Relaxed crystal structures

NaTaWO6 (Imma), relaxed in r2SCAN:
{"group": "Imma", "cell": {"a": 7.309, "b": 7.315, "c": 10.343}, "sites": [["Na", "4a", 0, 0, 0], ["Ta", "4c", 0.25, 0.25, 0.25], ["W", "4b", 0, 0, 0.5], ["O", "4e", 0, 0.25, 0.1783], ["O", "4e", 0, 0.25, 0.555], ["O", "16j", 0.1852, 0.0613, 0.3785]]}

SrWO4 (I41/amd), relaxed in r2SCAN:
{"group": "I4_1/amd", "origin": 2, "cell": {"a": 7.688, "c": 6.863}, "sites": [["Sr", "4a", 0, 0.75, 0.125], ["W", "4b", 0, 0.25, 0.375], ["O", "16h", 0, 0.4323, 0.2154]]}

SrWO4 (P6222), relaxed in r2SCAN:
{"group": "P6_222", "cell": {"a": 7.7, "c": 7.146}, "sites": [["Sr", "3c", 0.5, 0, 0], ["W", "3d", 0.5, 0, 0.5], ["O", "12k", 0.4453, 0.1494, 0.3486]]}

SrWO4 (I-42m), relaxed in r2SCAN:
{"group": "I-42m", "cell": {"a": 5.388, "c": 6.72}, "sites": [["W", "2a", 0, 0, 0], ["Sr", "2b", 0, 0, 0.5], ["O", "8i", 0.1887, 0.1887, 0.1563]]}

SrWO4 (Cmcm), relaxed in r2SCAN:
{"group": "Cmcm", "cell": {"a": 7.649, "b": 6.827, "c": 7.674}, "sites": [["Sr", "4c", 0, 0.6225, 0.25], ["W", "4c", 0, 0.1309, 0.25], ["O", "8g", 0.1858, 0.9739, 0.25], ["O", "8f", 0, 0.2886, 0.0656]]}
